Relaxed point defects in CaSrBe4As4 (P4/mmm)

Each is one defect in a periodic cell, named by the atoms that it adds and removes. Nearby atoms may have rearranged, and its site needn't be the most stable one. Unless it was free, the lattice is the bulk crystal's, which may come from another functional.

One As vacancy (As31Be32Ca8Sr8, charge +1), loosely relaxed in r2SCAN+rVV10:
79
Lattice="7.4822 7.4822 0 -7.4822 7.4822 0 0 0 12.685" pbc="T T T"
As -1.682 1.872 1.75
As 1.863 5.428 1.742
As -1.884 5.616 1.741
As 5.598 5.607 1.742
As -5.618 5.794 1.744
As 1.864 9.353 1.695
As -2.083 9.352 1.763
Be -1.823 3.739 3.088
Be 0.002 5.57 3.106
Be 3.737 5.57 3.113
Be -3.744 5.652 3.115
Be 1.876 7.435 3.068
Be -1.915 7.488 3.095
Be 5.66 7.484 3.086
Be -0.055 9.354 3.066
Be 3.802 9.353 3.065
Be -1.914 11.217 3.096
Be 1.875 11.27 3.07
Be 0.002 13.134 3.106
Be 0.142 1.87 3.237
Be 1.877 3.66 3.253
Be -5.606 7.564 3.252
Be -3.875 9.353 3.257
As -3.722 3.74 4.398
As 0.002 7.48 4.399
As 3.761 7.482 4.397
As 0.002 11.227 4.401
As 0.005 3.743 4.523
As 3.747 3.75 4.538
As -7.477 7.478 4.525
As -3.737 7.474 4.537
Sr -1.872 1.875 6.349
Sr -5.609 5.613 6.334
Sr 1.876 5.596 6.332
Sr 1.884 9.365 6.259
Sr -1.884 5.599 6.37
Sr 5.612 5.613 6.37
Sr -5.585 9.355 6.389
Sr -1.901 9.361 6.36
As -3.745 3.75 8.147
As 3.737 7.475 8.149
As -0.015 7.477 8.16
As -0.017 11.23 8.158
As 0.033 0.038 8.288
As 0.033 3.704 8.288
As 3.696 3.705 8.305
As -3.786 7.519 8.305
Be -1.895 3.73 9.544
Be -3.75 5.588 9.535
Be 0.014 5.629 9.534
Be 3.733 5.636 9.536
Be 1.87 7.486 9.506
Be 5.587 7.494 9.545
Be 0.007 9.354 9.495
Be 3.732 9.354 9.478
Be 1.869 11.22 9.503
Be 0.014 13.077 9.534
Be -1.852 7.492 9.563
Be -1.852 11.214 9.562
Be 0.005 1.871 9.682
Be 1.862 3.735 9.703
Be -5.621 7.49 9.705
Be -3.743 9.353 9.695
As 1.883 9.354 10.847
As -1.858 5.605 10.897
As 1.881 5.673 10.932
As -1.79 9.353 10.95
As 5.545 9.354 10.922
As 1.881 13.03 10.931
As -1.858 13.101 10.898
As 1.869 1.873 11.2
Ca -0.07 3.812 12.616
Ca -3.674 7.425 12.611
Ca -3.668 11.284 12.61
Ca -0.071 14.892 12.617
Ca 0.015 7.501 12.664
Ca 3.733 7.482 12.656
Ca 0.01 11.208 12.664
Ca 3.732 11.221 12.656

One Sr vacancy (As32Be32Ca8Sr7, charge -2), relaxed in r2SCAN+rVV10:
79
Lattice="7.4822 7.4822 0 -7.4822 7.4822 0 0 0 12.685" pbc="T T T"
Ca 0.001 0 0.001
Ca 0.001 3.737 0.002
Ca 3.74 7.485 0.005
Ca 3.741 11.216 0.004
As 1.831 1.865 1.748
As -1.892 5.591 1.712
As 1.843 5.617 1.745
As 5.591 5.62 1.711
As -1.889 9.347 1.725
As 1.843 13.077 1.747
As 1.853 9.347 1.769
As 5.574 9.348 1.768
Be 1.852 3.735 3.116
Be -1.889 3.753 3.114
Be -3.737 5.594 3.111
Be -0.036 5.607 3.119
Be 3.746 5.617 3.108
Be -5.63 7.477 3.117
Be -1.877 7.457 3.078
Be 1.86 7.47 3.13
Be 5.594 7.458 3.112
Be -3.761 9.347 3.123
Be -0.024 9.347 3.136
Be -1.877 11.236 3.078
Be 1.86 11.223 3.132
Be -0.036 13.086 3.12
Be -0.017 1.865 3.151
Be 3.729 9.347 3.166
As -0.017 3.746 4.439
As 3.748 3.747 4.411
As -3.733 7.465 4.413
As 7.464 7.466 4.44
As -3.746 3.746 4.491
As -0.019 7.472 4.468
As 3.737 7.466 4.488
As -0.019 11.22 4.47
Sr -1.613 1.873 6.336
Sr 1.868 5.35 6.334
Sr -1.862 5.602 6.337
Sr -5.614 5.869 6.339
Sr 1.875 9.347 6.338
Sr -2.128 9.356 6.335
Sr -1.868 13.085 6.337
As -3.721 3.743 8.207
As -3.721 7.469 8.234
As 0.007 7.471 8.185
As 3.763 7.477 8.206
As -3.719 11.232 8.231
As 0.009 11.231 8.186
As -0.004 3.751 8.259
As -0.003 14.952 8.259
Be 0.023 1.869 9.548
Be 1.884 7.475 9.544
Be -3.721 9.352 9.52
Be 0.016 9.351 9.51
Be 3.768 9.351 9.54
Be 1.884 11.228 9.546
Be 1.893 3.739 9.553
Be -1.86 3.759 9.595
Be -3.702 5.609 9.556
Be -0.001 5.621 9.563
Be 3.781 5.611 9.553
Be -5.59 7.481 9.556
Be -1.849 7.463 9.561
Be 5.623 7.462 9.595
Be -1.849 11.24 9.56
Be -0.001 13.082 9.564
As -1.848 1.87 10.949
As -5.581 5.601 10.929
As 1.902 5.62 10.926
As -5.569 9.352 10.923
As -1.83 9.351 10.906
As 1.891 9.351 10.909
As -1.846 5.624 10.963
As -1.847 13.078 10.962
Ca -3.74 7.481 12.676
Ca 0.005 7.484 12.675
Ca -3.739 11.219 12.673
Ca 0.004 11.216 12.675

One Ca vacancy (As32Be32Ca7Sr8, charge -2), loosely relaxed in r2SCAN+rVV10:
79
Lattice="7.4822 7.4822 0 -7.4822 7.4822 0 0 0 12.685" pbc="T T T"
Ca -0.006 3.446 0.004
Ca -4.031 7.487 0.047
Ca 0.001 7.49 0.007
Ca -3.734 11.219 0.007
Ca 3.744 11.217 0.007
Ca 0 11.51 0.005
As 1.839 5.594 1.744
As 1.839 9.372 1.746
As 1.869 1.895 1.807
As -1.919 5.615 1.768
As 5.56 5.588 1.777
As -1.919 9.352 1.769
As 5.561 9.38 1.775
As 1.87 13.074 1.81
Be -0.025 1.873 3.104
Be -1.914 3.747 3.125
Be 1.879 3.751 3.139
Be -0.022 5.603 3.116
Be 3.713 5.587 3.132
Be -5.624 7.485 3.103
Be -1.899 7.484 3.116
Be 1.864 7.484 3.072
Be 5.601 7.485 3.063
Be -0.022 9.365 3.115
Be 3.714 9.381 3.131
Be -1.914 11.22 3.125
Be 1.878 11.215 3.138
Be -0.025 13.094 3.105
Be -3.757 5.592 3.17
Be -3.758 9.376 3.169
As -0.014 3.744 4.478
As 3.733 3.749 4.524
As -3.751 7.484 4.502
As 0.002 7.484 4.461
As 3.734 7.484 4.451
As 7.466 7.483 4.455
As -0.013 11.225 4.479
As 3.732 11.219 4.524
Sr -1.861 1.874 6.33
Sr -5.607 5.627 6.337
Sr -1.881 5.611 6.342
Sr 1.876 5.619 6.328
Sr 5.615 5.615 6.331
Sr -5.618 9.338 6.337
Sr -1.876 9.353 6.342
Sr 1.876 9.352 6.328
As -3.73 3.748 8.147
As -3.729 11.219 8.148
As 0.014 3.743 8.194
As -7.464 7.484 8.217
As -3.73 7.485 8.221
As 0.001 7.484 8.214
As 3.753 7.484 8.172
As 0.015 11.223 8.195
Be 1.916 3.748 9.544
Be -1.878 3.752 9.533
Be -3.71 5.587 9.538
Be 3.759 5.592 9.502
Be -3.71 9.381 9.539
Be 3.759 9.377 9.502
Be -1.877 11.215 9.535
Be 1.917 11.219 9.545
Be 0.027 1.873 9.567
Be 0.024 5.603 9.556
Be -5.598 7.484 9.606
Be -1.861 7.484 9.601
Be 1.9 7.484 9.558
Be 5.627 7.485 9.568
Be 0.024 9.364 9.559
Be 0.028 13.094 9.567
As -1.867 1.893 10.864
As -5.557 5.587 10.894
As -1.836 5.595 10.931
As 1.921 5.612 10.908
As -5.558 9.381 10.895
As -1.837 9.371 10.932
As 1.921 9.354 10.908
As -1.868 13.076 10.863
Ca 4.033 7.491 12.64

One Be vacancy (As32Be31Ca8Sr8, charge -2), loosely relaxed in r2SCAN+rVV10:
79
Lattice="7.4822 7.4822 0 -7.4822 7.4822 0 0 0 12.685" pbc="T T T"
Ca -3.771 7.516 0.035
Ca -0.01 7.469 0
Ca 3.743 7.508 0.021
Ca -3.773 11.188 0.033
Ca -0.008 11.236 0
Ca 3.742 11.197 0.021
Ca -0.01 0.052 0.208
Ca -0.01 3.69 0.209
As -5.576 9.352 1.707
As 5.512 9.353 1.702
As -1.885 5.629 1.777
As 1.831 5.627 1.774
As -1.847 9.352 1.757
As 1.797 9.353 1.756
As -1.885 13.076 1.776
As 1.831 13.079 1.774
Be -1.829 3.681 3.108
Be 1.804 3.679 3.109
Be -3.758 5.615 3.128
Be 3.724 5.609 3.126
Be -5.677 7.543 3.11
Be -1.859 7.499 3.126
Be 1.839 7.498 3.121
Be 5.653 7.542 3.107
Be -3.754 9.352 3.07
Be -0.017 9.352 3.147
Be 3.718 9.353 3.074
Be -1.859 11.206 3.124
Be 1.839 11.208 3.12
Be -0.014 5.631 3.211
Be -0.014 13.075 3.211
As -0.007 3.782 4.479
As -3.737 7.491 4.453
As -0.002 7.523 4.504
As 3.73 7.487 4.451
As -3.737 11.214 4.452
As -0.003 11.182 4.503
As 3.73 11.218 4.451
As -0.007 14.925 4.479
Sr -1.825 1.869 6.2
Sr 1.853 1.868 6.198
Sr -5.624 5.624 6.302
Sr -1.848 5.606 6.304
Sr 1.854 5.607 6.301
Sr -1.845 13.107 6.303
Sr -1.904 9.345 6.365
Sr 1.892 9.347 6.367
As -3.726 3.742 8.197
As 0.004 3.741 8.191
As 3.739 3.744 8.192
As -7.478 7.482 8.19
As -3.743 7.479 8.192
As 0.004 7.477 8.223
As 3.756 7.481 8.196
As 0.005 11.228 8.224
Be 0.017 1.87 9.522
Be -3.724 5.612 9.543
Be 3.758 5.611 9.542
Be -3.748 9.352 9.532
Be 3.78 9.352 9.539
Be -1.845 3.733 9.564
Be 1.872 3.734 9.559
Be 0.016 5.591 9.559
Be -5.61 7.489 9.558
Be -1.876 7.471 9.571
Be 1.898 7.472 9.571
Be 5.637 7.489 9.563
Be 0.015 9.352 9.561
Be -1.876 11.233 9.571
Be 1.897 11.233 9.572
Be 0.016 13.115 9.559
As -1.824 1.87 10.907
As -5.581 5.621 10.927
As -1.849 5.602 10.929
As 1.901 5.602 10.926
As -5.603 9.352 10.899
As -1.863 9.352 10.92
As 1.909 9.352 10.921
As -1.849 13.102 10.928

One interstitial Sr atom (As32Be32Ca8Sr9, charge +2), loosely relaxed in r2SCAN+rVV10:
81
Lattice="7.4822 7.4822 0 -7.4822 7.4822 0 0 0 12.685" pbc="T T T"
Ca 3.706 3.809 0.045
Ca -0.018 7.493 0.003
Ca 3.719 11.197 0.019
Ca 3.664 7.505 0.061
Ca 7.327 7.492 0.072
Sr -4.057 7.527 1.025
As -1.964 5.573 1.748
As 1.749 5.622 1.762
As 5.484 5.65 1.807
As 1.747 9.391 1.756
As 5.49 9.363 1.801
As -1.96 9.452 1.768
As 1.582 1.993 1.933
As 1.584 13.034 1.915
Be -1.966 3.743 3.141
Be -0.106 5.617 3.139
Be 3.616 5.658 3.147
Be -1.888 7.508 3.107
Be 1.778 7.509 3.092
Be -0.1 9.397 3.147
Be 3.617 9.354 3.138
Be 1.727 3.846 3.229
Be -3.865 5.522 3.183
Be 5.473 7.507 3.157
Be -3.862 9.495 3.202
Be 1.726 11.176 3.212
Be -1.964 11.276 3.157
Be -0.218 1.911 3.287
Be -5.89 7.506 3.27
Be -0.211 13.101 3.28
As -3.833 7.503 4.398
As -0.086 7.503 4.445
As 3.662 3.8 4.516
As 3.625 7.506 4.493
As 3.661 11.214 4.499
As -0.136 3.805 4.555
As 7.306 7.502 4.596
As -0.127 11.21 4.556
Sr 1.843 1.876 6.319
Sr -1.888 5.619 6.332
Sr 1.86 5.611 6.287
Sr -1.886 9.368 6.334
Sr 1.855 9.379 6.276
Sr 1.839 13.106 6.322
Sr 5.586 5.623 6.387
Sr 5.584 9.362 6.378
As 0.194 7.484 8.071
As 0.11 3.684 8.174
As 3.779 3.82 8.181
As -3.693 7.482 8.214
As 3.819 7.478 8.241
As 7.475 7.483 8.248
As 3.775 11.135 8.162
As 0.097 11.27 8.178
Be -1.554 7.48 9.34
Be -3.663 5.425 9.409
Be 0.188 5.596 9.412
Be 0.183 9.361 9.424
Be -3.661 9.527 9.43
Be -1.772 3.645 9.472
Be -5.697 7.48 9.512
Be -1.773 11.306 9.494
Be 0.043 1.875 9.588
Be 1.942 3.777 9.581
Be 3.816 5.64 9.596
Be 1.975 7.479 9.573
Be 3.816 9.318 9.586
Be 1.941 11.175 9.567
Be 0.037 13.083 9.582
Be 5.643 7.478 9.652
As -1.654 5.539 10.73
As -1.657 9.406 10.752
As -5.523 5.573 10.924
As 1.935 5.626 10.931
As 1.941 9.335 10.927
As -5.518 9.376 10.943
As -1.805 1.892 10.971
As -1.803 13.07 10.979
Ca -3.509 7.462 11.085
Ca -0.021 3.756 12.679
Ca -0.017 11.223 12.681

One interstitial Ca atom (As32Be32Ca9Sr8, charge +2), relaxed in r2SCAN+rVV10:
81
Lattice="7.4822 7.4822 0 -7.4822 7.4822 0 0 0 12.685" pbc="T T T"
Ca -3.741 3.754 0.002
Ca -0.01 3.778 0.042
Ca 3.74 3.756 0
Ca -0.008 11.208 0.044
Ca 7.246 7.453 1.359
As 1.786 1.893 1.723
As -1.949 5.594 1.732
As -1.942 9.364 1.736
As 1.804 5.623 1.769
As 1.8 9.335 1.773
As 1.791 13.046 1.751
As 5.4 5.535 1.926
As 5.403 9.406 1.905
Be 1.806 3.763 3.109
Be -3.792 5.597 3.121
Be -0.074 5.635 3.109
Be -5.566 7.476 3.135
Be -1.908 7.477 3.065
Be 1.78 7.477 3.126
Be -0.072 9.323 3.118
Be -3.796 9.356 3.108
Be 1.807 11.184 3.128
Be -0.076 1.999 3.215
Be -1.965 3.809 3.195
Be -1.964 11.138 3.213
Be -0.075 12.947 3.238
Be 3.57 5.595 3.267
Be 5.351 7.477 3.301
Be 3.577 9.36 3.257
As -3.768 7.482 4.435
As 7.436 7.481 4.431
As 3.638 3.688 4.518
As -0.034 3.788 4.495
As -0.066 7.478 4.464
As -0.033 11.162 4.517
As 3.65 11.262 4.52
As 3.587 7.483 4.597
Sr -1.841 1.873 6.335
Sr -5.585 5.628 6.349
Sr -1.844 5.613 6.285
Sr -1.832 9.372 6.294
Sr -1.845 13.112 6.336
Sr 1.892 5.617 6.384
Sr -5.595 9.353 6.351
Sr 1.885 9.371 6.397
As -3.535 7.5 8.08
As -3.605 3.721 8.165
As 0.077 3.821 8.165
As -7.39 7.504 8.25
As 0.115 7.507 8.215
As 3.812 7.503 8.249
As 0.081 11.197 8.183
As -3.593 11.298 8.162
Be 0.122 2.039 9.448
Be -3.531 5.627 9.425
Be -5.298 7.505 9.38
Be -3.524 9.387 9.41
Be 2.007 3.843 9.468
Be 5.614 7.508 9.547
Be 2.007 11.178 9.489
Be 0.126 12.983 9.468
Be -1.761 3.799 9.557
Be 3.84 5.629 9.577
Be 0.116 5.659 9.56
Be -1.733 7.506 9.553
Be 1.954 7.506 9.617
Be 0.117 9.353 9.567
Be 3.834 9.386 9.566
Be -1.759 11.222 9.572
As -5.353 9.447 10.749
As -5.357 5.58 10.773
As -1.746 1.94 10.933
As -1.753 5.647 10.907
As 1.981 5.615 10.945
As -1.758 9.365 10.91
As 1.984 9.394 10.951
As -1.736 13.089 10.956
Ca -7.196 7.529 11.323
Ca -3.671 7.491 12.649
Ca 0.038 7.492 12.648
Ca 3.74 7.487 12.683

One interstitial Be atom (As32Be33Ca8Sr8, charge +2), relaxed in r2SCAN+rVV10:
81
Lattice="7.4822 7.4822 0 -7.4822 7.4822 0 0 0 12.685" pbc="T T T"
As 1.846 1.868 1.607
As 1.848 5.695 1.713
As -1.789 9.353 1.707
As 5.478 9.351 1.718
As 1.847 13.001 1.709
As -1.888 5.606 1.813
As 5.593 5.615 1.817
As 1.849 9.349 1.845
Be -0.172 1.872 2.942
Be 1.864 3.871 2.931
Be -5.617 7.342 2.922
Be -3.602 9.352 2.949
Be -1.9 3.715 3.116
Be -3.784 5.596 3.128
Be 0.019 5.618 3.135
Be 3.698 5.62 3.134
Be -1.86 7.505 3.109
Be 5.583 7.508 3.116
Be -1.862 11.198 3.112
Be 0.021 13.083 3.134
Be 1.861 7.489 3.175
Be 0.003 9.352 3.203
Be 3.708 9.351 3.213
Be 1.861 11.21 3.175
Be 1.841 1.859 3.897
As 0.101 0.102 4.415
As 0.096 3.638 4.418
As -3.84 7.58 4.407
As -3.84 11.119 4.413
As -3.721 3.769 4.528
As -0.027 7.454 4.522
As 3.762 7.451 4.529
As -0.027 11.249 4.523
Sr -5.607 5.613 6.38
Sr -1.871 5.606 6.38
Sr 1.875 5.617 6.379
Sr 5.61 5.616 6.382
Sr -1.861 9.35 6.362
Sr 1.867 9.347 6.377
Sr 5.608 9.35 6.372
Sr -5.615 9.348 6.858
As -0.043 3.778 8.236
As -3.699 7.443 8.224
As 7.438 7.443 8.235
As 0.008 7.487 8.239
As 3.736 7.487 8.247
As 0.008 11.215 8.239
As 3.735 11.215 8.245
As -3.698 11.262 8.227
Be -3.687 9.352 9.546
Be -0.03 1.869 9.556
Be -1.886 3.745 9.605
Be 1.88 3.777 9.566
Be -3.722 5.592 9.577
Be 0.004 5.634 9.582
Be 3.76 5.629 9.581
Be -5.602 7.444 9.565
Be -1.843 7.477 9.593
Be 1.877 7.492 9.602
Be 5.597 7.475 9.607
Be 0.022 9.351 9.579
Be 3.741 9.352 9.588
Be -1.842 11.226 9.594
Be 1.877 11.211 9.601
Be 0.003 13.069 9.582
As -1.846 1.869 10.946
As -5.589 5.617 10.934
As 1.892 5.604 10.937
As -5.586 9.351 10.877
As -1.855 9.351 10.931
As -1.854 5.618 10.962
As 1.888 9.351 10.979
As -1.853 13.084 10.964
Ca -0.023 3.77 12.593
Ca -3.709 7.457 12.592
Ca -3.709 11.245 12.595
Ca -0.023 14.933 12.593
Ca 0.009 7.49 12.672
Ca 3.733 7.482 12.673
Ca 0.008 11.212 12.668
Ca 3.734 11.22 12.67

As in place of one Be atom (As33Be31Ca8Sr8, charge +3), loosely relaxed in r2SCAN+rVV10:
80
Lattice="7.4822 7.4822 0 -7.4822 7.4822 0 0 0 12.685" pbc="T T T"
Ca -0.016 7.475 0.056
Ca -0.018 11.233 0.057
As -5.587 5.595 1.699
As -1.932 5.639 1.693
As 1.897 5.631 1.698
As 5.551 5.587 1.696
As -4.852 9.352 1.723
As 4.97 9.351 1.701
As 1.79 9.354 1.931
As -1.909 9.354 1.95
As 0.017 1.868 2.436
Be -2.106 3.795 3.015
Be 2.126 3.792 3.027
Be -0.009 5.604 2.975
Be -5.356 7.433 3.029
Be 5.376 7.431 3.019
Be -0.008 13.102 2.98
Be -3.747 5.61 3.112
Be 3.735 5.615 3.112
Be -1.863 7.408 3.207
Be 1.838 7.412 3.199
Be -1.862 11.3 3.207
Be 1.838 11.295 3.198
Be 0.001 9.352 3.451
Be 3.592 9.353 3.494
Be -3.594 9.353 3.585
As 0.015 0.121 4.173
As 0.015 3.621 4.167
As -3.765 3.825 4.576
As 3.775 3.844 4.605
As -0.009 7.334 4.563
As -3.706 7.379 4.606
As 3.717 7.399 4.576
As -0.008 11.369 4.565
Sr -5.596 9.346 6.338
Sr 5.603 9.344 6.323
Sr -1.847 9.346 6.426
Sr 1.847 9.347 6.406
Sr 5.584 5.589 6.537
Sr -1.902 5.655 6.539
Sr 1.913 5.662 6.51
Sr 1.899 13.061 6.51
As -0.004 0.01 8.105
As -0.005 3.733 8.105
As -3.737 7.534 8.28
As -0.004 7.534 8.258
As 3.723 7.527 8.264
As -3.737 11.174 8.282
As -0.004 11.175 8.26
As 3.723 11.181 8.265
Be 0.001 1.871 9.453
Be -1.845 3.728 9.526
Be 1.837 3.726 9.533
Be -3.742 5.613 9.542
Be 0.005 5.609 9.473
Be 3.741 5.614 9.542
Be -5.645 7.499 9.532
Be 5.637 7.497 9.524
Be 0.005 13.101 9.475
Be -1.853 7.518 9.618
Be 1.855 7.515 9.612
Be 3.738 9.353 9.649
Be -1.853 11.191 9.62
Be 1.855 11.193 9.614
Be -3.744 9.354 9.676
Be 0.003 9.354 9.651
As -1.786 1.871 10.916
As 1.782 1.872 10.936
As -1.826 5.6 10.872
As 1.844 5.601 10.87
As -1.826 13.109 10.874
As 1.845 13.108 10.872
As -1.838 9.354 11.042
As 1.865 9.354 11.031
Ca -3.773 3.813 12.486
Ca 3.759 3.813 12.465
Ca -0.002 3.856 12.45
Ca -3.723 7.414 12.463
Ca 3.707 7.412 12.485
Ca -0.002 14.852 12.45

As in place of one Be atom (As33Be31Ca8Sr8, charge +1), loosely relaxed in r2SCAN+rVV10:
80
Lattice="7.4822 7.4822 0 -7.4822 7.4822 0 0 0 12.685" pbc="T T T"
Ca 0.004 7.502 0.073
Ca 0.002 11.204 0.074
As 1.871 5.646 1.73
As 5.576 5.575 1.729
As -1.906 5.65 1.73
As -5.372 9.355 1.67
As 5.345 9.356 1.656
As 1.872 13.061 1.729
As -1.895 9.355 1.818
As 1.854 9.355 1.813
As -0.005 1.874 3.012
Be -1.983 3.846 3.091
Be 1.97 3.848 3.102
Be -3.749 5.615 3.128
Be 3.733 5.611 3.128
Be -0.009 5.694 3.065
Be -5.511 7.379 3.099
Be 5.499 7.38 3.089
Be -1.87 7.487 3.146
Be 1.854 7.486 3.141
Be -1.869 11.222 3.148
Be 1.855 11.223 3.143
Be -0.009 13.013 3.064
Be -0.009 9.355 3.201
Be -3.683 9.355 3.266
Be 3.667 9.355 3.252
As -3.749 3.768 4.514
As 3.747 3.769 4.52
As 0 3.919 4.477
As -3.734 7.458 4.52
As -0.001 7.476 4.506
As 3.734 7.459 4.513
As 0 11.232 4.506
As 0.001 14.789 4.477
Sr 1.85 9.366 6.345
Sr -1.884 1.883 6.359
Sr 1.877 1.881 6.35
Sr -1.893 5.63 6.414
Sr 1.887 5.624 6.415
Sr -1.858 9.365 6.353
Sr -1.895 13.054 6.415
Sr 1.887 13.061 6.415
As 0.002 0.004 8.172
As 0.002 3.739 8.171
As -3.735 7.501 8.235
As -0.001 7.502 8.227
As 3.729 7.5 8.228
As -3.735 11.205 8.234
As -0.001 11.205 8.227
As 3.73 11.205 8.227
Be 0.008 1.872 9.505
Be -1.858 3.734 9.543
Be -3.734 5.61 9.543
Be 0.009 5.611 9.521
Be 3.749 5.613 9.543
Be 5.624 7.49 9.545
Be 0.01 13.095 9.52
Be 1.863 3.736 9.552
Be -5.619 7.489 9.554
Be -1.857 7.496 9.587
Be 1.865 7.497 9.585
Be -3.731 9.354 9.594
Be 0.008 9.354 9.582
Be 3.743 9.354 9.584
Be -1.857 11.21 9.585
Be 1.865 11.209 9.582
As -1.826 1.871 10.913
As 1.851 1.871 10.925
As -5.607 5.616 10.906
As -1.841 5.602 10.904
As 1.875 5.607 10.906
As -1.84 13.103 10.903
As -1.842 9.354 10.969
As 1.877 9.354 10.965
Ca -0.012 3.787 12.562
Ca 3.771 3.777 12.599
Ca -3.713 7.449 12.6
Ca 3.71 7.462 12.596
Ca 3.709 11.245 12.595
Ca -0.012 14.919 12.562
